Relaxed structures: Fm-3m SrS(100) on I4/mcm KN3(001)

2 cells of SrS(100) on 1 of KN3(001), with [010] along [010]; the film is strained by +0.6% and +0.6% in the plane and +0.1% along its normal. The learned potential PET-MAD placed the film on the substrate, for up to three pairs of terminations. DFT then relaxed up to 6 Å on each side of the interface, with the rest of the substrate held and the rest of the film rigid, and the same atoms of each slab alone.

The interface (12 K, 36 N, 12 S and 12 Sr atoms), relaxed in r2SCAN+rVV10:
72
Lattice="6.0584 0 0 0 6.0584 0 0 0 51.2" pbc="T T F"
N 0.008 3.033 6.747
N 5.23 3.86 6.741
N 0.84 2.202 6.755
K 6.056 0.003 8.167
K 3.036 3.035 8.171
N 5.229 2.196 9.882
N 6.057 3.029 9.879
N 0.827 3.861 9.878
N 3.033 0.002 9.972
N 2.201 0.833 9.968
N 3.862 5.228 9.961
K 0 0.005 11.684
K 3.028 3.033 11.685
N 3.029 0 13.427
N 3.865 0.836 13.427
N 0.836 2.193 13.427
N 0 3.029 13.427
N 5.223 3.865 13.427
N 2.193 5.223 13.427
K 0 0 15.154
K 3.029 3.029 15.154
N 3.029 0 16.881
N 2.193 0.836 16.881
N 5.223 2.193 16.881
N 0 3.029 16.881
N 0.836 3.865 16.881
N 3.865 5.223 16.881
K 0 0 18.608
K 3.029 3.029 18.608
N 3.029 0 20.334
N 3.865 0.836 20.334
N 0.836 2.193 20.334
N 0 3.029 20.334
N 5.223 3.865 20.334
N 2.193 5.223 20.334
K 6.058 -0.001 22.066
K 3.029 3.028 22.066
N 2.197 0.829 23.822
N 5.225 2.194 23.811
N 6.057 3.026 23.805
N 0.83 3.858 23.806
N 3.86 5.223 23.823
N 3.029 6.055 23.82
K 3.024 3.026 25.565
K 0 6.053 25.566
N 3.033 0 26.89
N 3.861 0.829 26.897
N 2.204 5.23 26.896
S 1.479 1.559 29.391
S 4.59 4.507 29.392
Sr 4.54 1.509 29.461
Sr 1.529 4.556 29.462
Sr 1.512 1.526 32.398
S 4.539 1.509 32.427
Sr 4.556 4.541 32.398
S 1.529 4.557 32.427
S 1.52 1.519 35.416
Sr 4.549 1.519 35.416
Sr 1.52 4.548 35.416
S 4.549 4.548 35.416
Sr 1.52 1.519 38.43
S 4.549 1.519 38.43
S 1.52 4.548 38.43
Sr 4.549 4.548 38.43
S 1.523 1.522 41.431
Sr 4.554 1.522 41.447
Sr 1.525 4.551 41.447
S 4.552 4.551 41.431
Sr 1.522 1.52 44.38
S 4.551 1.521 44.426
Sr 4.551 4.549 44.38
S 1.522 4.55 44.426

The strained slab of Fm-3m SrS(100) alone (12 S and 12 Sr atoms), relaxed in r2SCAN+rVV10:
24
Lattice="6.0584 0 0 0 6.0584 0 0 0 28.8" pbc="T T F"
S 1.521 1.522 6.894
Sr 4.554 1.522 6.943
Sr 1.52 4.548 6.942
S 4.552 4.55 6.894
Sr 1.522 1.52 9.877
S 4.548 1.521 9.895
Sr 4.55 4.55 9.877
S 1.52 4.551 9.895
S 1.519 1.52 12.896
Sr 4.548 1.52 12.896
Sr 1.519 4.549 12.896
S 4.548 4.549 12.896
Sr 1.519 1.52 15.911
S 4.548 1.52 15.911
S 1.519 4.549 15.911
Sr 4.548 4.549 15.911
S 1.522 1.523 18.912
Sr 4.553 1.523 18.927
Sr 1.524 4.553 18.927
S 4.551 4.553 18.912
Sr 1.521 1.521 21.86
S 4.551 1.522 21.907
S 1.522 4.551 21.907
Sr 4.551 4.55 21.86
